Relaxed structures from a DFT study of an ordered monolayer of the carboxylic acid C12H24O2 (R-COOH → RCOO* + H*, R = undecyl, H* on a surface anion) on bare anatase TiO2(101)

They can include metastable forms, forms that only their symmetry keeps from distorting, and reference structures, such as a clean host or a free molecule. Many lattices were held, and may come from another functional. Learned potentials proposed many of the starting structures, and made any amorphous part.

A slab (48 O and 24 Ti atoms), relaxed in rev-vdW-DF2 with the first 18 atoms held:
72
Lattice="-9.4376 5.1237 0 -1.8875 -5.1237 0 0 0 48" pbc="T T F"
O -1.889 -3.598 1
O -7.552 1.525 1
O -3.777 1.525 1
O -7.552 -1.496 1.66
O -3.777 -1.496 1.66
O -9.44 3.627 1.66
Ti -5.664 -2.004 1.878
Ti -1.889 -2.004 1.878
Ti -7.551 3.12 1.878
Ti -1.89 -4.779 2.408
O -9.439 -0.04 2.402
O -5.664 -0.04 2.402
O -1.889 -0.04 2.402
Ti -7.552 0.345 2.408
Ti -3.777 0.345 2.408
O -5.664 -2.953 3.378
O -1.889 -2.953 3.378
O -7.552 2.171 3.378
O -7.551 -0.093 4.471
O -3.776 -0.092 4.471
O -9.438 5.031 4.471
Ti -1.888 -3.468 5.341
Ti -7.551 1.655 5.341
Ti -3.775 1.654 5.34
O -3.776 -3.061 5.394
O -9.438 2.063 5.394
O -5.663 2.062 5.394
O -5.663 -1.562 5.976
O -1.888 -1.563 5.976
Ti -7.551 -1.177 6.032
Ti -3.777 -1.177 6.033
O -7.551 3.561 5.977
Ti -9.439 3.948 6.033
O -1.888 -4.515 6.889
O -7.55 0.608 6.889
O -3.775 0.608 6.889
O -7.55 -1.614 8.013
O -3.775 -1.614 8.012
O -9.437 3.51 8.013
Ti -1.887 -4.952 8.869
Ti -7.55 0.172 8.869
Ti -3.774 0.172 8.868
O -9.437 0.557 8.925
O -5.662 0.558 8.925
O -1.887 0.557 8.925
O -5.662 -3.068 9.508
O -1.887 -3.068 9.508
O -7.55 2.056 9.508
Ti -3.775 -2.66 9.562
Ti -9.437 2.463 9.562
Ti -5.662 2.464 9.562
O -7.55 -0.911 10.429
O -3.775 -0.912 10.429
O -9.437 4.212 10.43
O -3.774 -3.175 11.524
O -9.437 1.949 11.524
O -5.663 1.949 11.524
Ti -7.55 -1.34 12.489
Ti -3.775 -1.339 12.488
O -9.438 -0.953 12.472
O -5.663 -0.952 12.472
O -1.887 -0.953 12.472
Ti -9.438 3.784 12.488
Ti -9.438 1.009 13.043
Ti -5.663 1.01 13.042
Ti -1.887 1.01 13.043
O -1.887 -4.629 13.281
O -7.55 0.495 13.281
O -3.775 0.495 13.28
O -3.776 -2.508 13.922
O -9.438 2.615 13.921
O -5.663 2.616 13.922

A slab (12 C, 24 H, 34 O and 16 Ti atoms), relaxed in rev-vdW-DF2 with the first 12 atoms held:
86
Lattice="1.8875 5.1237 0 -7.5501 0 0 0 0 48" pbc="T T F"
O -3.777 1.525 1
O -0.002 1.525 1
O -5.664 3.627 1.66
O -1.889 3.627 1.66
Ti -3.776 3.12 1.878
Ti -0.001 3.12 1.878
Ti -3.777 0.345 2.408
Ti -0.002 0.345 2.408
O -3.777 5.083 2.402
O -0.002 5.083 2.402
O -3.776 2.171 3.378
O -0.001 2.171 3.378
O -5.666 5.037 4.475
O -1.891 5.033 4.488
Ti -3.773 1.644 5.337
Ti -0.009 1.664 5.314
O -5.665 2.075 5.387
O -1.89 2.069 5.403
O -3.775 3.566 5.994
O -0.005 3.569 5.979
Ti -5.662 3.929 6.055
Ti -1.893 3.945 6.09
O -3.782 0.631 6.899
O 0.007 0.637 6.881
O -5.684 3.549 8.022
O -1.88 3.556 8.067
Ti -0.019 0.253 8.785
Ti -3.764 0.206 8.87
O -5.665 0.612 8.941
O -1.888 0.635 8.932
O -3.776 2.117 9.52
O -0.007 2.095 9.562
Ti -5.657 2.466 9.611
Ti -1.892 2.502 9.704
O -5.682 4.306 10.379
O -1.847 4.317 10.467
O -5.62 2.15 11.578
O -1.974 2.11 11.623
Ti -5.683 4.027 12.246
Ti -1.876 3.924 12.495
O -3.764 4.416 12.452
O 0.02 4.228 12.61
O -0.022 0.801 12.74
Ti -5.737 1.094 13.151
O -3.77 0.644 13.319
Ti -1.91 1.154 13.28
O -2.055 2.841 13.996
O -5.366 2.922 13.962
H -4.431 3.002 14.259
O -6.396 0.591 15.018
O -1.116 0.517 15.063
C 0.032 0.216 15.527
H 0.488 3.148 15.98
H -4.598 3.95 16.725
C -5.559 4.487 16.768
H -1.872 2.7 17.016
C 0.81 3.527 16.964
H -0.82 4.95 17.141
H -6.365 2.652 17.526
H -7.364 0.061 17.627
C -0.386 4.11 17.714
C -1.457 3.051 17.981
H -4.049 2.079 18.221
H -0.979 2.166 18.448
H -3.076 4.414 18.436
H -0.041 4.534 18.679
C -2.587 3.532 18.89
C -3.629 2.449 19.178
H -6.172 1.401 19.443
H -3.128 1.575 19.638
H -5.283 3.776 19.622
H -2.159 3.89 19.848
C -4.767 2.915 20.087
C -5.788 1.819 20.396
H -0.835 0.831 20.524
H 0.094 3.154 20.743
H -5.281 0.978 20.907
H -4.344 3.298 21.036
C 0.582 2.295 21.243
C -0.458 1.202 21.497
H -2.144 2.529 21.892
H 0.034 0.336 21.979
H 0.956 2.68 22.213
C -1.631 1.67 22.356
H -2.377 0.871 22.496
H -1.289 1.989 23.354

A slab (12 C, 24 H, 34 O and 16 Ti atoms), relaxed in rev-vdW-DF2 with the first 12 atoms held:
86
Lattice="1.8875 5.1237 0 -7.5501 0 0 0 0 48" pbc="T T F"
O -3.777 1.525 1
O -0.002 1.525 1
O -5.664 3.627 1.66
O -1.889 3.627 1.66
Ti -3.776 3.12 1.878
Ti -0.001 3.12 1.878
Ti -3.777 0.345 2.408
Ti -0.002 0.345 2.408
O -3.777 5.083 2.402
O -0.002 5.083 2.402
O -3.776 2.171 3.378
O -0.001 2.171 3.378
O -5.665 5.033 4.485
O -1.888 5.037 4.471
Ti 0 1.634 5.327
Ti -3.78 1.672 5.33
O -5.667 2.067 5.398
O -1.887 2.069 5.392
O -3.776 3.564 5.974
O -0.002 3.569 5.985
Ti -1.881 3.944 6.028
Ti -5.671 3.929 6.094
O -3.784 0.629 6.885
O 0.001 0.624 6.898
O -5.652 3.532 8.046
O -1.899 3.547 8.013
Ti -3.792 0.244 8.825
Ti 0.002 0.175 8.842
O -1.891 0.608 8.917
O -5.669 0.591 8.958
O -3.779 2.087 9.541
O 0 2.098 9.501
Ti -1.874 2.484 9.542
Ti -5.68 2.461 9.719
O -5.691 4.275 10.442
O -1.889 4.28 10.414
O -1.83 2.075 11.52
O -5.697 2.042 11.618
Ti -1.952 3.996 12.348
Ti -5.677 3.859 12.434
O -3.795 4.291 12.443
O -0.016 4.3 12.476
Ti -1.868 1.097 12.997
O -3.759 0.636 13.158
O -0.04 0.629 13.265
Ti -5.696 1.102 13.375
O -5.669 2.817 13.973
O -1.988 2.755 13.952
H -2.58 3.043 14.826
O -5.608 0.245 15.116
O -3.405 3.3 15.921
C -4.03 4.392 15.913
H 1.075 3.101 16.157
H -0.052 0.412 16.489
C -5.163 4.661 16.871
C -6.116 3.49 17.125
H -1.168 2.461 17.274
H -0.26 4.788 17.474
H -5.574 2.663 17.614
H -4.7 4.987 17.824
C 0.246 3.939 17.977
C -0.78 2.839 18.24
H -3.395 1.865 18.404
H -2.439 4.174 18.595
H -0.286 1.982 18.737
H 0.612 4.339 18.944
C -1.953 3.315 19.096
C -2.994 2.23 19.369
H -5.581 1.233 19.591
H -2.503 1.36 19.848
H -4.645 3.571 19.779
H -1.567 3.706 20.059
C -4.145 2.706 20.256
C -5.181 1.621 20.549
H -0.225 0.643 20.712
H 0.72 2.967 20.946
H -4.681 0.76 21.036
H -3.737 3.088 21.213
C -6.342 2.095 21.424
C 0.162 1.009 21.682
H -1.512 2.348 22.089
H -6.9 0.139 22.158
H -5.947 2.461 22.392
C -1.001 1.486 22.55
H -1.751 0.692 22.696
H -0.649 1.803 23.546

A slab (12 C, 24 H, 34 O and 16 Ti atoms), relaxed in rev-vdW-DF2 with the first 12 atoms held:
86
Lattice="1.8875 5.1237 0 -7.5501 0 0 0 0 48" pbc="T T F"
O -3.777 1.525 1
O -0.002 1.525 1
O -5.664 3.627 1.66
O -1.889 3.627 1.66
Ti -3.776 3.12 1.878
Ti -0.001 3.12 1.878
Ti -3.777 0.345 2.408
Ti -0.002 0.345 2.408
O -3.777 5.083 2.402
O -0.002 5.083 2.402
O -3.776 2.171 3.378
O -0.001 2.171 3.378
O -5.662 5.037 4.477
O -1.894 5.033 4.483
Ti -3.778 1.656 5.322
Ti -0.004 1.651 5.323
O -5.664 2.072 5.391
O -1.892 2.071 5.394
O -3.775 3.564 5.995
O -0.005 3.569 5.971
Ti -5.667 3.933 6.071
Ti -1.888 3.935 6.073
O -3.774 0.631 6.887
O -0.006 0.638 6.887
O -5.693 3.549 8.019
O -1.865 3.562 8.064
Ti -3.774 0.249 8.814
Ti -0.008 0.23 8.823
O -5.667 0.617 8.923
O -1.889 0.652 8.939
O -3.774 2.132 9.482
O -0.009 2.093 9.597
Ti -5.669 2.483 9.639
Ti -1.893 2.499 9.678
O -5.688 4.292 10.38
O -1.86 4.354 10.446
O -5.543 2.119 11.562
O -2.015 2.181 11.647
Ti -5.614 3.958 12.334
Ti -1.921 4.056 12.353
O -3.76 4.371 12.472
O 0.003 4.372 12.501
O 0.015 0.805 12.739
Ti -1.796 1.071 13.177
Ti -5.669 1.22 13.249
O -3.772 0.664 13.335
O -5.652 2.924 13.902
O -1.871 2.893 14.01
H -1.456 3.17 14.847
O -6.418 0.536 15.049
O -1.142 0.496 15.057
C 0.006 0.151 15.517
H 0.438 3.056 15.932
H -4.676 3.783 16.614
C -5.604 4.366 16.721
C 0.74 3.444 16.921
H -1.961 2.62 17.02
H -0.883 4.888 17.082
H -6.46 2.562 17.489
H -5.461 5.019 17.606
C -0.451 4.051 17.663
C -1.525 3.003 17.965
H -4.114 2.046 18.216
H -1.044 2.126 18.443
H -3.137 4.379 18.404
H -0.097 4.49 18.617
C -2.65 3.502 18.87
C -3.694 2.425 19.17
H -6.241 1.389 19.431
H -3.195 1.555 19.639
H -5.344 3.76 19.603
H -2.216 3.87 19.822
C -4.832 2.899 20.074
C -5.857 1.807 20.383
H -0.908 0.825 20.517
H 0.027 3.147 20.725
H -5.354 0.965 20.897
H -4.412 3.284 21.024
C 0.513 2.289 21.229
C -0.529 1.199 21.488
H -2.209 2.534 21.882
H -0.039 0.334 21.971
H 0.887 2.677 22.196
C -1.7 1.674 22.347
H -2.448 0.877 22.489
H -1.355 1.992 23.344

A slab (32 O and 16 Ti atoms), relaxed in rev-vdW-DF2 with the first 12 atoms held:
48
Lattice="1.8875 5.1237 0 -7.5501 0 0 0 0 48" pbc="T T F"
O -3.777 1.525 1
O -0.002 1.525 1
O -5.664 3.627 1.66
O -1.889 3.627 1.66
Ti -3.776 3.12 1.878
Ti -0.001 3.12 1.878
Ti -3.777 0.345 2.408
Ti -0.002 0.345 2.408
O -3.777 5.083 2.402
O -0.002 5.083 2.402
O -3.776 2.171 3.378
O -0.001 2.171 3.378
O -5.664 5.033 4.473
O -1.892 5.032 4.472
Ti -3.779 1.659 5.341
Ti -0.005 1.657 5.341
O -5.666 2.066 5.393
O -1.891 2.066 5.392
O -3.779 3.563 5.978
O -0.004 3.565 5.977
Ti -5.666 3.949 6.034
Ti -1.89 3.951 6.032
O -3.779 0.612 6.889
O -0.004 0.612 6.89
O -5.67 3.514 8.016
O -1.891 3.515 8.016
Ti -3.781 0.179 8.871
Ti -0.005 0.179 8.869
O -5.667 0.564 8.925
O -1.892 0.565 8.927
O -3.78 2.061 9.512
O -0.004 2.061 9.514
Ti -5.667 2.471 9.566
Ti -1.891 2.47 9.565
O -5.666 4.219 10.432
O -1.89 4.22 10.432
O -5.664 1.958 11.531
O -1.891 1.959 11.529
Ti -5.663 3.794 12.492
Ti -1.888 3.792 12.493
O -3.776 4.182 12.477
O -0.002 4.182 12.474
Ti -5.663 1.018 13.05
Ti -1.889 1.019 13.048
O -3.776 0.504 13.289
O -0.002 0.505 13.286
O -5.664 2.627 13.927
O -1.886 2.624 13.927
